Relaxed structures: P-3m1 MgO2H2(0001) on P-3m1 SrMg2Sb2(0001)

7 cells of MgO2H2(0001) on 3 of SrMg2Sb2(0001), with [1-540] along [1-100]; the film is strained by −1.1% and −1.1% in the plane and +0.7% along its normal. The learned potential PET-MAD placed the film on the substrate, for up to three pairs of terminations. DFT then relaxed up to 6 Å on each side of the interface, with the rest of the substrate held and the rest of the film rigid, and the same atoms of each slab alone.

The interface (56 H, 46 Mg, 56 O, 18 Sb and 9 Sr atoms), relaxed in r2SCAN+rVV10:
185
Lattice="0 8.1642 0 -7.0704 -4.0821 0 0 0 53.76" pbc="T T F"
Mg -4.717 -2.717 6.616
Mg -2.361 1.365 6.616
Mg -0.004 5.447 6.616
Sb -2.359 -1.358 7.171
Sb -4.715 2.724 7.171
Sb -0.002 2.724 7.171
Sr -7.068 -4.08 9.277
Sr -4.711 0.002 9.277
Sr -2.354 4.084 9.277
Sb -4.714 -2.721 11.268
Sb -2.357 1.361 11.268
Sb 0 5.443 11.268
Mg -2.357 -1.361 12.165
Mg -4.714 2.721 12.165
Mg 0 2.721 12.165
Mg -4.714 -2.721 14.168
Mg -2.357 1.361 14.168
Mg 0 5.443 14.168
Sb -2.357 -1.361 15.065
Sb -4.714 2.721 15.065
Sb 0 2.721 15.065
Sr -4.714 0 17.079
Sr 0 0 17.079
Sr -2.357 4.082 17.079
Sb -4.714 -2.721 19.092
Sb -2.357 1.361 19.092
Sb 0 5.443 19.092
Mg -2.357 -1.361 19.989
Mg -4.714 2.721 19.989
Mg 0 2.721 19.989
Mg -4.714 -2.721 21.993
Mg -2.357 1.361 21.993
Mg 0 5.443 21.993
Sb -2.357 -1.361 22.889
Sb -4.714 2.721 22.889
Sb 0 2.721 22.889
Sr -7.053 -4.065 24.897
Sr -4.731 0.022 24.894
Sr -2.354 4.038 24.901
Sb -4.724 -2.72 26.894
Sb -7.039 1.329 26.913
Sb -2.389 1.392 27.016
Mg -2.335 6.782 27.401
Mg -7.047 -1.394 27.956
Mg -4.788 2.802 27.968
H -1.561 0.113 29.314
H -4.425 0.23 29.278
H -2.463 2.47 29.32
H -0.504 5.018 29.302
H -3.68 5.461 29.285
H -5.884 -2.553 29.437
H -6.459 3.016 29.48
O -5.599 3.127 29.929
O -6.541 -2.053 29.967
O -1.476 -0.273 30.203
O -4.511 0.287 30.236
O -3.559 5.532 30.248
O -2.526 2.633 30.278
O -0.512 4.938 30.274
Mg -5.885 1.427 31.219
Mg -1.858 6.128 31.22
Mg -6.929 -3.757 31.26
Mg -4.851 -1.428 31.257
Mg -2.856 0.881 31.286
Mg -0.866 3.241 31.281
Mg -3.849 3.802 31.256
O -5.244 4.951 32.243
O -3.179 -0.865 32.332
O -6.223 -0.32 32.295
O -1.149 1.489 32.317
O -4.242 2.067 32.285
O -0.144 6.731 32.267
O -2.2 4.396 32.351
H -4.293 2.092 33.244
H -5.294 4.901 33.202
H -0.185 6.73 33.227
H -3.138 -0.937 33.289
H -6.194 -0.271 33.254
H -1.076 1.524 33.275
H -2.209 4.385 33.311
H -6.516 -1.974 33.892
H -1.527 -0.234 33.889
H -4.479 0.287 33.891
H -2.542 2.61 33.889
H -5.606 3.189 33.891
H -0.528 4.964 33.888
H -3.568 5.519 33.889
O -6.568 -2.03 34.849
O -1.518 -0.281 34.849
O -4.548 0.303 34.849
O -2.528 2.635 34.849
O -5.558 3.218 34.849
O -0.508 4.968 34.849
O -3.538 5.551 34.849
Mg -6.904 -3.779 35.895
Mg -4.884 -1.447 35.895
Mg -2.864 0.886 35.895
Mg -5.894 1.469 35.895
Mg -0.844 3.218 35.895
Mg -3.874 3.802 35.895
Mg -1.854 6.134 35.895
O -3.201 -0.864 36.94
O -6.231 -0.281 36.94
O -1.181 1.468 36.94
O -4.211 2.052 36.94
O -2.191 4.384 36.94
O -5.221 4.967 36.94
O -0.17 6.717 36.94
H -3.201 -0.864 37.905
H -6.231 -0.281 37.905
H -1.181 1.468 37.905
H -4.211 2.052 37.905
H -2.191 4.384 37.905
H -5.221 4.967 37.905
H -0.17 6.717 37.905
H -6.567 -2.03 38.49
H -1.517 -0.281 38.49
H -4.547 0.302 38.49
H -2.527 2.635 38.49
H -5.557 3.218 38.49
H -0.507 4.967 38.49
H -3.537 5.551 38.49
O -6.568 -2.03 39.454
O -1.518 -0.281 39.454
O -4.548 0.303 39.454
O -2.528 2.635 39.454
O -5.558 3.218 39.454
O -0.508 4.968 39.454
O -3.538 5.551 39.454
Mg -6.904 -3.779 40.5
Mg -4.884 -1.447 40.5
Mg -2.864 0.886 40.5
Mg -5.894 1.469 40.5
Mg -0.844 3.218 40.5
Mg -3.874 3.802 40.5
Mg -1.854 6.134 40.5
O -3.201 -0.864 41.545
O -6.231 -0.281 41.545
O -1.181 1.468 41.545
O -4.211 2.052 41.545
O -2.191 4.384 41.545
O -5.221 4.967 41.545
O -0.17 6.717 41.545
H -3.201 -0.864 42.51
H -6.231 -0.281 42.51
H -1.181 1.468 42.51
H -4.211 2.052 42.51
H -2.191 4.384 42.51
H -5.221 4.967 42.51
H -0.17 6.717 42.51
H -6.571 -2.032 43.139
H -1.521 -0.282 43.139
H -4.551 0.301 43.139
H -2.531 2.633 43.139
H -5.561 3.217 43.139
H -0.511 4.966 43.139
H -3.541 5.549 43.139
O -6.565 -2.034 44.097
O -1.515 -0.285 44.097
O -4.545 0.299 44.097
O -2.525 2.631 44.097
O -5.555 3.214 44.097
O -0.505 4.964 44.097
O -3.535 5.547 44.097
Mg -6.903 -3.783 45.15
Mg -4.883 -1.45 45.15
Mg -2.863 0.882 45.15
Mg -5.893 1.466 45.15
Mg -0.843 3.215 45.15
Mg -3.873 3.798 45.15
Mg -1.853 6.131 45.15
O -3.2 -0.868 46.182
O -6.23 -0.285 46.182
O -1.179 1.465 46.182
O -4.209 2.048 46.182
O -2.189 4.38 46.182
O -5.22 4.964 46.182
O -0.169 6.713 46.182
H -3.193 -0.868 47.136
H -6.223 -0.285 47.136
H -1.173 1.464 47.136
H -4.203 2.047 47.136
H -2.183 4.38 47.136
H -5.213 4.963 47.136
H -0.163 6.713 47.136

The strained slab of P-3m1 MgO2H2(0001) alone (56 H, 28 Mg and 56 O atoms), relaxed in r2SCAN+rVV10:
140
Lattice="0 8.1642 0 -7.0704 -4.0821 0 0 0 32" pbc="T T F"
H -6.564 -2.034 7.057
H -1.514 -0.284 7.057
H -4.544 0.299 7.057
H -2.524 2.632 7.057
H -5.554 3.215 7.057
H -0.504 4.964 7.057
H -3.534 5.547 7.057
O -6.566 -2.031 8.012
O -1.516 -0.282 8.012
O -4.546 0.301 8.012
O -2.526 2.634 8.012
O -5.556 3.217 8.012
O -0.505 4.967 8.012
O -3.536 5.55 8.012
Mg -6.902 -3.781 9.052
Mg -4.882 -1.448 9.052
Mg -2.862 0.885 9.052
Mg -5.893 1.468 9.052
Mg -0.842 3.217 9.052
Mg -3.872 3.8 9.052
Mg -1.852 6.133 9.052
O -3.199 -0.865 10.102
O -6.229 -0.282 10.102
O -1.179 1.468 10.102
O -4.209 2.051 10.102
O -2.189 4.383 10.102
O -5.219 4.967 10.102
O -0.169 6.716 10.102
H -3.199 -0.865 11.062
H -6.229 -0.282 11.062
H -1.179 1.467 11.062
H -4.209 2.05 11.062
H -2.188 4.383 11.062
H -5.219 4.966 11.062
H -0.168 6.716 11.062
H -6.566 -2.033 11.69
H -1.516 -0.283 11.69
H -4.546 0.3 11.69
H -2.526 2.632 11.69
H -5.556 3.216 11.69
H -0.505 4.965 11.69
H -3.536 5.548 11.69
O -6.566 -2.033 12.65
O -1.516 -0.284 12.65
O -4.546 0.3 12.65
O -2.526 2.632 12.65
O -5.556 3.215 12.65
O -0.506 4.965 12.65
O -3.536 5.548 12.65
Mg -6.902 -3.783 13.696
Mg -4.882 -1.45 13.696
Mg -2.862 0.883 13.696
Mg -5.892 1.466 13.696
Mg -0.842 3.215 13.696
Mg -3.872 3.799 13.696
Mg -1.852 6.131 13.696
O -3.199 -0.867 14.742
O -6.229 -0.284 14.742
O -1.179 1.465 14.742
O -4.209 2.049 14.742
O -2.189 4.381 14.742
O -5.219 4.964 14.742
O -0.169 6.714 14.742
H -3.199 -0.867 15.706
H -6.229 -0.284 15.706
H -1.179 1.465 15.706
H -4.209 2.049 15.706
H -2.189 4.381 15.706
H -5.219 4.964 15.706
H -0.169 6.714 15.706
H -6.565 -2.033 16.291
H -1.515 -0.284 16.291
H -4.545 0.299 16.291
H -2.525 2.632 16.291
H -5.555 3.215 16.291
H -0.505 4.964 16.291
H -3.535 5.548 16.291
O -6.566 -2.033 17.256
O -1.516 -0.284 17.256
O -4.546 0.3 17.256
O -2.526 2.632 17.256
O -5.556 3.215 17.256
O -0.506 4.965 17.256
O -3.536 5.548 17.256
Mg -6.902 -3.783 18.302
Mg -4.882 -1.45 18.302
Mg -2.862 0.883 18.302
Mg -5.892 1.466 18.302
Mg -0.842 3.215 18.302
Mg -3.872 3.799 18.302
Mg -1.852 6.131 18.302
O -3.199 -0.867 19.347
O -6.229 -0.284 19.347
O -1.179 1.465 19.347
O -4.209 2.049 19.347
O -2.189 4.381 19.347
O -5.219 4.964 19.347
O -0.169 6.714 19.347
H -3.199 -0.867 20.311
H -6.229 -0.284 20.311
H -1.179 1.465 20.311
H -4.209 2.049 20.311
H -2.189 4.381 20.311
H -5.219 4.964 20.311
H -0.169 6.714 20.311
H -6.569 -2.035 20.94
H -1.519 -0.286 20.94
H -4.549 0.298 20.94
H -2.529 2.63 20.94
H -5.559 3.213 20.94
H -0.509 4.963 20.94
H -3.539 5.546 20.94
O -6.563 -2.037 21.899
O -1.513 -0.288 21.899
O -4.543 0.295 21.899
O -2.523 2.628 21.899
O -5.553 3.211 21.899
O -0.503 4.961 21.899
O -3.533 5.544 21.899
Mg -6.901 -3.786 22.952
Mg -4.881 -1.453 22.952
Mg -2.861 0.879 22.952
Mg -5.891 1.462 22.952
Mg -0.841 3.212 22.952
Mg -3.871 3.795 22.952
Mg -1.851 6.128 22.952
O -3.198 -0.871 23.983
O -6.228 -0.288 23.983
O -1.177 1.462 23.983
O -4.208 2.045 23.983
O -2.188 4.377 23.983
O -5.218 4.96 23.983
O -0.167 6.71 23.983
H -3.191 -0.871 24.938
H -6.221 -0.288 24.938
H -1.171 1.461 24.938
H -4.201 2.044 24.938
H -2.181 4.377 24.938
H -5.212 4.96 24.938
H -0.161 6.71 24.938
